Relaxed structures: F-43m CdSe(100) on P212121 As2O5(100)

4 cells of CdSe(100) on 1 of As2O5(100), with [01-1] along [010]; the film is strained by +0.1% and −1.9% in the plane and +1.3% along its normal. The learned potential PET-MAD placed the film on the substrate, for up to three pairs of terminations. DFT then relaxed up to 6 Å on each side of the interface, with the rest of the substrate held and the rest of the film rigid, and the same atoms of each slab alone.

The interface (32 As, 32 Cd, 80 O and 32 Se atoms), relaxed in r2SCAN+rVV10:
176
Lattice="8.477 0 0 0 8.6553 0 0 0 57.6" pbc="T T F"
O 7.435 2.002 6.779
As 2.834 0.745 6.973
O 1.712 1.996 7.577
O 4.303 1.399 7.811
As 0.009 1.765 7.962
O 2.445 8.08 8.117
O 0.004 0.091 8.471
O 6.372 4.115 8.936
O 4.939 3.959 8.961
O 5.036 6.598 9.06
As 4.605 2.241 9.257
O 0.029 2.788 9.347
As 1.27 7.916 9.434
O 6.098 1.767 9.868
O 8.32 7.013 10.034
O 2.282 6.561 10.051
O 3.285 2.226 10.301
As 4.028 6.773 10.292
As 7.109 3.267 10.422
O 1.482 0.466 10.624
O 4.093 8.481 10.692
O 8.382 4.468 11.056
O 5.803 3.841 11.511
As 8.205 6.095 11.479
As 2.973 0.867 11.592
O 7.619 2.04 11.637
O 4.104 5.807 11.719
O 6.595 6.437 11.893
O 1.949 2.167 12.39
O 4.442 1.444 12.495
O 0.915 6.415 12.616
As 5.521 5.169 12.702
As 0.323 1.861 12.799
O 2.675 8.29 12.858
O 0.039 0.206 13.059
O 4.277 4.122 13.542
As 4.519 2.456 13.841
O 6.922 4.696 13.751
O 5.162 6.545 13.927
As 1.291 7.803 13.87
O 0.182 2.88 14.111
O 6.151 2.177 14.261
O 2.326 6.505 14.658
O 8.294 7.207 14.808
O 3.315 2.217 14.992
As 7.186 3.476 15.049
As 3.958 6.784 15.078
O 1.555 0.368 15.167
O 4.2 8.449 15.376
O 8.438 4.534 15.86
O 5.794 3.959 16.069
As 2.948 0.852 16.187
O 7.553 2.111 16.245
As 8.197 6.199 16.159
O 4.056 5.776 16.428
O 6.565 6.478 16.578
O 1.912 2.151 16.975
O 4.421 1.448 17.125
O 0.924 6.438 17.309
As 0.28 1.872 17.395
As 5.529 5.18 17.367
O 2.683 8.287 17.485
O 0.039 0.206 17.694
O 4.277 4.122 18.177
O 6.922 4.696 18.386
As 4.519 2.456 18.476
As 1.291 7.803 18.505
O 5.162 6.545 18.562
O 0.182 2.88 18.746
O 6.151 2.177 18.896
O 2.326 6.505 19.293
O 8.294 7.207 19.443
O 3.315 2.217 19.627
As 7.186 3.476 19.684
As 3.958 6.784 19.713
O 1.555 0.368 19.803
O 4.2 8.449 20.012
O 8.43 4.531 20.486
O 5.809 3.952 20.711
As 2.943 0.823 20.846
As 8.211 6.194 20.785
O 7.541 2.119 20.913
O 4.036 5.75 21.029
O 6.574 6.466 21.183
O 1.851 2.08 21.642
O 4.361 1.455 21.826
O 0.933 6.34 21.95
As 0.24 1.681 22.009
As 5.497 5.204 21.954
O 2.681 8.187 22.052
O 8.458 0.028 22.195
O 4.347 4.125 22.817
O 6.948 4.752 23.003
As 1.31 7.726 23.141
As 4.491 2.454 23.187
O 5.162 6.541 23.163
O 6.195 2.181 23.417
O 0.15 2.571 23.492
O 2.397 6.415 23.934
As 7.25 3.478 24.083
O 8.281 7.009 24.078
O 1.441 0.306 24.278
As 4.022 6.632 24.417
O 3.576 2.308 24.52
O 0.081 4.365 25.012
O 4.364 7.982 25.281
As 8.392 6.027 25.42
O 6.246 3.458 25.535
O 4.242 5.253 25.45
Cd 2.788 0.734 25.806
O 6.785 6.118 26.125
As 5.599 4.807 26.515
O 1.033 6.428 26.569
Se 3.424 1.515 28.212
Cd 0.318 6.237 28.631
Se 7.843 3.872 28.711
Se 3.549 7.985 29.176
Se 8.081 8.613 29.158
Cd 1.199 2.22 29.41
Cd 5.848 8.313 30.459
Cd 6.492 3.964 30.874
Cd 1.538 8.098 31.114
Se 5.789 6.154 32.042
Se 5.782 1.777 32.063
Se 1.564 1.882 32.073
Se 1.545 5.722 32.052
Cd 3.671 1.736 33.63
Cd 7.91 1.736 33.63
Cd 3.671 6.064 33.63
Cd 7.91 6.064 33.63
Se 3.671 3.9 35.151
Se 7.91 3.9 35.151
Se 3.671 8.228 35.151
Se 7.91 8.228 35.151
Cd 1.552 3.9 36.725
Cd 5.791 3.9 36.725
Cd 1.552 8.228 36.725
Cd 5.791 8.228 36.725
Se 1.552 1.736 38.247
Se 5.791 1.736 38.247
Se 1.552 6.064 38.247
Se 5.791 6.064 38.247
Cd 3.671 1.736 39.82
Cd 7.91 1.736 39.82
Cd 3.671 6.064 39.82
Cd 7.91 6.064 39.82
Se 3.671 3.9 41.342
Se 7.91 3.9 41.342
Se 3.671 8.228 41.342
Se 7.91 8.228 41.342
Cd 1.552 3.9 42.916
Cd 5.791 3.9 42.916
Cd 1.552 8.228 42.916
Cd 5.791 8.228 42.916
Se 1.552 1.736 44.437
Se 5.791 1.736 44.437
Se 1.552 6.064 44.437
Se 5.791 6.064 44.437
Cd 3.671 1.736 46.011
Cd 7.91 1.736 46.011
Cd 3.671 6.064 46.011
Cd 7.91 6.064 46.011
Se 3.663 3.913 47.524
Se 7.904 3.888 47.523
Se 3.665 8.215 47.523
Se 7.902 8.241 47.524
Cd 1.545 3.899 49.115
Cd 5.785 3.9 49.111
Cd 1.546 8.228 49.111
Cd 5.784 8.227 49.115
Se 1.864 1.735 50.67
Se 5.461 1.737 50.668
Se 1.222 6.065 50.668
Se 6.102 6.062 50.67
Cd 7.9 1.736 50.804
Cd 3.662 6.064 50.804

The strained slab of F-43m CdSe(100) alone (32 Cd and 32 Se atoms), relaxed in r2SCAN+rVV10:
64
Lattice="8.477 0 0 0 8.6553 0 0 0 35.84" pbc="T T F"
Cd 4.859 3.785 6.924
Cd 0.616 8.113 6.921
Se 4.858 1.337 7.033
Se 0.617 1.904 7.041
Se 0.619 5.664 7.032
Se 4.854 6.231 7.041
Cd 2.741 1.612 8.636
Cd 6.973 1.611 8.64
Cd 2.734 5.939 8.641
Cd 6.979 5.941 8.636
Se 2.746 3.775 10.181
Se 6.961 3.777 10.18
Se 2.723 8.105 10.181
Se 6.984 8.103 10.181
Cd 0.616 3.772 11.745
Cd 4.854 3.772 11.745
Cd 0.616 8.1 11.745
Cd 4.854 8.1 11.745
Se 0.616 1.609 13.266
Se 4.854 1.609 13.266
Se 0.616 5.936 13.266
Se 4.854 5.936 13.266
Cd 2.735 1.609 14.84
Cd 6.973 1.609 14.84
Cd 2.735 5.936 14.84
Cd 6.973 5.936 14.84
Se 2.735 3.772 16.362
Se 6.973 3.772 16.362
Se 2.735 8.1 16.362
Se 6.973 8.1 16.362
Cd 0.616 3.772 17.936
Cd 4.854 3.772 17.936
Cd 0.616 8.1 17.936
Cd 4.854 8.1 17.936
Se 0.616 1.609 19.457
Se 4.854 1.609 19.457
Se 0.616 5.936 19.457
Se 4.854 5.936 19.457
Cd 2.735 1.609 21.031
Cd 6.973 1.609 21.031
Cd 2.735 5.936 21.031
Cd 6.973 5.936 21.031
Se 2.735 3.772 22.552
Se 6.973 3.772 22.552
Se 2.735 8.1 22.552
Se 6.973 8.1 22.552
Cd 0.616 3.772 24.126
Cd 4.854 3.772 24.126
Cd 0.616 8.1 24.126
Cd 4.854 8.1 24.126
Se 0.607 1.621 25.639
Se 4.848 1.596 25.638
Se 0.61 5.924 25.638
Se 4.846 5.949 25.639
Cd 2.729 1.609 27.227
Cd 6.966 1.607 27.231
Cd 2.728 5.935 27.231
Cd 6.968 5.936 27.227
Se 3.046 3.771 28.785
Se 6.643 3.773 28.783
Se 2.405 8.101 28.783
Se 7.285 8.099 28.785
Cd 0.606 3.772 28.919
Cd 4.844 8.1 28.919

The interface (32 As, 32 Cd, 80 O and 32 Se atoms), relaxed in r2SCAN+rVV10:
176
Lattice="8.477 0 0 0 8.6553 0 0 0 57.6" pbc="T T F"
O 7.46 2.212 7.278
O 1.593 1.236 8.173
O 4.351 1.168 8.225
O 1.888 8.498 8.373
As 8.322 1.661 8.513
As 5.561 5.019 8.545
O 4.284 3.909 9.141
O 8.014 0.108 9.238
As 4.475 2.191 9.45
O 4.971 6.494 9.499
O 6.882 4.634 9.621
O 0.086 2.736 9.845
As 1.028 7.979 9.872
O 6.08 2.087 10.111
O 2.28 6.628 10.126
O 8.324 6.819 10.457
O 3.3 2.152 10.732
As 3.882 6.777 10.748
As 7.144 3.337 10.836
O 1.429 0.397 11.116
O 4.11 8.427 11.095
O 8.43 4.377 11.711
O 5.777 3.91 11.881
As 2.971 0.901 11.985
As 8.202 6.02 11.964
O 7.524 2.022 12.063
O 4.021 5.786 12.105
O 6.591 6.431 12.32
O 1.916 2.174 12.79
O 4.447 1.439 12.903
O 0.958 6.446 13.007
As 5.522 5.154 13.12
As 0.282 1.867 13.182
O 2.687 8.304 13.26
O 0.039 0.206 13.462
O 4.277 4.122 13.945
As 4.519 2.456 14.244
O 6.922 4.696 14.154
O 5.162 6.545 14.33
As 1.291 7.803 14.273
O 0.182 2.88 14.514
O 6.151 2.177 14.664
O 2.326 6.505 15.061
O 8.294 7.207 15.211
O 3.315 2.217 15.394
As 7.186 3.476 15.452
As 3.958 6.784 15.481
O 1.555 0.368 15.57
O 4.2 8.449 15.779
O 8.438 4.534 16.263
O 5.794 3.959 16.472
As 2.948 0.852 16.59
O 7.553 2.111 16.648
As 8.197 6.199 16.562
O 4.056 5.776 16.831
O 6.565 6.478 16.981
O 1.912 2.151 17.378
O 4.421 1.448 17.528
O 0.924 6.438 17.712
As 0.28 1.872 17.798
As 5.529 5.18 17.77
O 2.683 8.287 17.888
O 0.039 0.206 18.097
O 4.277 4.122 18.58
O 6.922 4.696 18.789
As 4.519 2.456 18.879
As 1.291 7.803 18.908
O 5.162 6.545 18.965
O 0.182 2.88 19.149
O 6.151 2.177 19.299
O 2.326 6.505 19.696
O 8.294 7.207 19.846
O 3.315 2.217 20.03
As 7.186 3.476 20.087
As 3.958 6.784 20.116
O 1.555 0.368 20.206
O 4.2 8.449 20.414
O 8.415 4.554 20.894
O 5.814 3.935 21.14
As 2.942 0.825 21.222
As 8.159 6.213 21.196
O 7.607 2.121 21.287
O 4.028 5.717 21.413
O 6.519 6.482 21.582
O 1.928 2.108 22.058
O 4.388 1.37 22.232
As 0.296 1.814 22.439
As 5.479 5.2 22.393
O 0.802 6.386 22.431
O 2.671 8.148 22.379
O 0.059 0.165 22.697
O 4.304 4.053 23.219
As 4.67 2.413 23.512
O 6.907 4.815 23.454
As 1.347 7.773 23.513
O 5.044 6.537 23.569
O 6.329 2.232 23.718
O 0.266 2.754 23.877
O 2.315 6.495 24.331
O 1.815 0.478 24.589
As 7.352 3.59 24.597
O 8.456 7.419 24.666
As 3.942 6.481 24.871
O 3.846 2.11 24.963
O 0.182 4.69 25.279
O 4.206 8.069 25.546
As 2.977 0.763 25.85
O 4.022 5.2 25.864
As 8.312 6.245 25.881
O 6.619 3.243 26.03
O 6.789 6.474 26.489
O 1.03 6.526 27.109
Cd 5.29 4.269 27.439
Cd 6.333 8.386 27.683
Se 0.2 1.181 28.2
Se 4.77 1.824 28.471
Se 0.8 5.33 28.561
Se 4.943 6.371 28.895
Cd 2.38 1.442 29.729
Cd 6.993 1.868 30.068
Cd 7.244 6.168 30.165
Cd 2.774 5.936 30.321
Se 2.684 3.6 31.516
Se 6.978 3.958 31.615
Se 2.694 8.205 31.605
Se 6.972 8.328 31.643
Cd 0.599 3.825 33.162
Cd 4.838 3.825 33.162
Cd 0.599 8.152 33.162
Cd 4.838 8.152 33.162
Se 0.599 1.661 34.683
Se 4.838 1.661 34.683
Se 0.599 5.989 34.683
Se 4.838 5.989 34.683
Cd 2.718 1.661 36.257
Cd 6.957 1.661 36.257
Cd 2.718 5.989 36.257
Cd 6.957 5.989 36.257
Se 2.718 3.825 37.779
Se 6.957 3.825 37.779
Se 2.718 8.152 37.779
Se 6.957 8.152 37.779
Cd 0.599 3.825 39.352
Cd 4.838 3.825 39.352
Cd 0.599 8.152 39.352
Cd 4.838 8.152 39.352
Se 0.599 1.661 40.874
Se 4.838 1.661 40.874
Se 0.599 5.989 40.874
Se 4.838 5.989 40.874
Cd 2.718 1.661 42.448
Cd 6.957 1.661 42.448
Cd 2.718 5.989 42.448
Cd 6.957 5.989 42.448
Se 2.718 3.825 43.969
Se 6.957 3.825 43.969
Se 2.718 8.152 43.969
Se 6.957 8.152 43.969
Cd 0.599 3.825 45.543
Cd 4.838 3.825 45.543
Cd 0.599 8.152 45.543
Cd 4.838 8.152 45.543
Se 4.832 1.649 47.055
Se 0.591 1.674 47.056
Se 0.593 5.976 47.055
Se 4.829 6.002 47.056
Cd 2.713 1.661 48.644
Cd 6.95 1.66 48.648
Cd 2.711 5.987 48.648
Cd 6.951 5.989 48.644
Se 3.03 3.823 50.202
Se 6.627 3.826 50.2
Se 2.388 8.153 50.2
Se 7.269 8.151 50.202
Cd 0.589 3.824 50.336
Cd 4.828 8.152 50.336

The interface (32 As, 32 Cd, 80 O and 32 Se atoms), relaxed in r2SCAN+rVV10:
176
Lattice="8.477 0 0 0 8.6553 0 0 0 60.48" pbc="T T F"
O 7.46 2.212 7.779
O 1.593 1.236 8.675
O 4.351 1.168 8.726
O 1.888 8.498 8.875
As 8.322 1.661 9.014
As 5.561 5.019 9.047
O 4.284 3.909 9.643
O 8.014 0.108 9.74
As 4.475 2.191 9.952
O 4.971 6.494 10.001
O 6.882 4.634 10.122
O 0.086 2.736 10.347
As 1.028 7.979 10.374
O 6.08 2.087 10.613
O 2.28 6.628 10.628
O 8.324 6.819 10.959
O 3.3 2.152 11.234
As 3.882 6.777 11.249
As 7.144 3.337 11.337
O 1.429 0.397 11.618
O 4.11 8.427 11.597
O 8.43 4.377 12.213
O 5.777 3.91 12.382
As 2.971 0.901 12.487
As 8.202 6.02 12.465
O 7.524 2.022 12.564
O 4.021 5.786 12.607
O 6.591 6.431 12.822
O 1.916 2.174 13.292
O 4.447 1.439 13.405
O 0.958 6.446 13.509
As 5.522 5.154 13.622
As 0.282 1.867 13.684
O 2.687 8.304 13.761
O 0.039 0.206 13.963
O 4.277 4.122 14.447
As 4.519 2.456 14.746
O 6.922 4.696 14.656
O 5.162 6.545 14.832
As 1.291 7.803 14.774
O 0.182 2.88 15.015
O 6.151 2.177 15.165
O 2.326 6.505 15.562
O 8.294 7.207 15.712
O 3.315 2.217 15.896
As 7.186 3.476 15.954
As 3.958 6.784 15.982
O 1.555 0.368 16.072
O 4.2 8.449 16.281
O 8.438 4.534 16.764
O 5.794 3.959 16.973
As 2.948 0.852 17.092
O 7.553 2.111 17.149
As 8.197 6.199 17.063
O 4.056 5.776 17.333
O 6.565 6.478 17.483
O 1.912 2.151 17.88
O 4.421 1.448 18.03
O 0.924 6.438 18.214
As 0.28 1.872 18.3
As 5.529 5.18 18.271
O 2.683 8.287 18.39
O 0.039 0.206 18.599
O 4.277 4.122 19.082
O 6.922 4.696 19.291
As 4.519 2.456 19.381
As 1.291 7.803 19.409
O 5.162 6.545 19.467
O 0.182 2.88 19.651
O 6.151 2.177 19.801
O 2.326 6.505 20.198
O 8.294 7.207 20.347
O 3.315 2.217 20.531
As 7.186 3.476 20.589
As 3.958 6.784 20.617
O 1.555 0.368 20.707
O 4.2 8.449 20.916
O 8.444 4.534 21.368
O 5.792 3.964 21.59
As 2.935 0.842 21.733
As 8.21 6.188 21.68
O 7.558 2.118 21.822
O 4.073 5.798 21.978
O 6.578 6.479 22.065
O 1.87 2.104 22.554
O 4.378 1.457 22.706
As 5.559 5.197 22.874
O 0.915 6.364 22.854
As 0.249 1.772 22.968
O 2.67 8.223 22.955
O 0.024 0.108 23.231
O 4.376 4.138 23.748
O 7.038 4.7 23.792
As 4.614 2.468 24.029
As 1.318 7.715 24.033
O 5.298 6.509 24.136
O 6.238 2.172 24.359
O 0.176 2.65 24.429
O 2.502 6.454 24.722
As 7.297 3.618 25.12
O 8.461 7.111 25.12
O 1.654 0.351 25.24
As 4.074 6.83 25.235
O 3.513 2.317 25.314
O 4.273 8.517 25.448
O 0.222 4.501 25.885
As 2.962 0.86 26.266
O 6.18 3.776 26.34
As 0.195 6.111 26.517
O 4.429 6.054 26.709
O 1.613 6.439 27.303
O 7.366 6.242 27.546
Se 8.225 1.569 27.633
Se 4.387 7.18 28.24
Cd 6.821 3.677 28.46
Cd 6.902 8.13 28.602
Cd 2.182 6.138 29.388
Cd 1.34 1.75 29.61
Se 6.332 4.88 30.647
Se 6.132 0.601 30.805
Se 2.064 3.959 30.758
Se 1.879 8.256 30.917
Cd 4.371 4.048 32.217
Cd 8.252 4.083 32.25
Cd 4.183 8.393 32.285
Cd 8.059 8.387 32.32
Se 4.126 1.938 33.794
Se 8.365 1.938 33.794
Se 4.126 6.266 33.794
Se 8.365 6.266 33.794
Cd 2.007 1.938 35.368
Cd 6.246 1.938 35.368
Cd 2.007 6.266 35.368
Cd 6.246 6.266 35.368
Se 2.007 4.102 36.889
Se 6.246 4.102 36.889
Se 2.007 8.43 36.889
Se 6.246 8.43 36.889
Cd 4.127 4.102 38.463
Cd 8.365 4.102 38.463
Cd 4.127 8.43 38.463
Cd 8.365 8.43 38.463
Se 4.126 1.938 39.985
Se 8.365 1.938 39.985
Se 4.126 6.266 39.985
Se 8.365 6.266 39.985
Cd 2.007 1.938 41.559
Cd 6.246 1.938 41.559
Cd 2.007 6.266 41.559
Cd 6.246 6.266 41.559
Se 2.007 4.102 43.08
Se 6.246 4.102 43.08
Se 2.007 8.43 43.08
Se 6.246 8.43 43.08
Cd 4.127 4.102 44.654
Cd 8.365 4.102 44.654
Cd 4.127 8.43 44.654
Cd 8.365 8.43 44.654
Se 4.126 1.938 46.176
Se 8.365 1.938 46.176
Se 4.126 6.266 46.176
Se 8.365 6.266 46.176
Cd 1.987 1.944 47.743
Cd 6.269 1.94 47.744
Cd 2.031 6.267 47.744
Cd 6.225 6.272 47.743
Se 2.011 4.106 49.284
Se 6.239 4.104 49.279
Se 2.001 8.431 49.279
Se 6.25 8.434 49.284
Cd 4.125 0.298 50.771
Cd 4.133 3.583 50.785
Cd 8.364 4.626 50.771
Cd 8.371 7.91 50.785
Se 4.098 1.933 52.658
Se 8.337 6.261 52.658

The strained slab of F-43m CdSe(100) alone (32 Cd and 32 Se atoms), relaxed in r2SCAN+rVV10:
64
Lattice="8.477 0 0 0 8.6553 0 0 0 38.4" pbc="T T F"
Se 4.549 6.428 6.526
Se 7.932 1.239 6.897
Cd 6.303 7.855 7.591
Cd 3.126 5.928 8.514
Cd 1.36 1.545 8.634
Cd 6.633 2.377 8.819
Se 2.066 3.841 9.816
Se 6.272 4.611 9.916
Se 2.039 8.036 9.913
Se 6.217 0.052 10.104
Cd 4.24 3.996 11.481
Cd 8.359 4.066 11.466
Cd 8.398 8.329 11.52
Cd 4.069 8.37 11.553
Se 4.163 1.875 13.03
Se 8.402 1.875 13.03
Se 4.163 6.203 13.03
Se 8.402 6.203 13.03
Cd 2.044 1.875 14.604
Cd 6.283 1.875 14.604
Cd 2.044 6.203 14.604
Cd 6.283 6.203 14.604
Se 2.044 4.039 16.125
Se 6.282 4.039 16.125
Se 2.044 8.367 16.125
Se 6.282 8.367 16.125
Cd 4.163 4.039 17.699
Cd 8.402 4.039 17.699
Cd 4.163 8.367 17.699
Cd 8.402 8.367 17.699
Se 4.163 1.875 19.221
Se 8.402 1.875 19.221
Se 4.163 6.203 19.221
Se 8.402 6.203 19.221
Cd 2.044 1.875 20.794
Cd 6.283 1.875 20.794
Cd 2.044 6.203 20.794
Cd 6.283 6.203 20.794
Se 2.044 4.039 22.316
Se 6.282 4.039 22.316
Se 2.044 8.367 22.316
Se 6.282 8.367 22.316
Cd 4.163 4.039 23.89
Cd 8.402 4.039 23.89
Cd 4.163 8.367 23.89
Cd 8.402 8.367 23.89
Se 4.163 1.875 25.411
Se 8.402 1.875 25.411
Se 4.163 6.203 25.411
Se 8.402 6.203 25.411
Cd 2.023 1.881 26.979
Cd 6.306 1.877 26.98
Cd 2.067 6.205 26.98
Cd 6.262 6.209 26.979
Se 2.048 4.043 28.52
Se 6.276 4.041 28.514
Se 2.037 8.369 28.514
Se 6.286 8.371 28.52
Cd 4.162 0.235 30.007
Cd 4.169 3.52 30.02
Cd 8.401 4.563 30.007
Cd 8.408 7.848 30.02
Se 4.135 1.87 31.894
Se 8.373 6.198 31.894
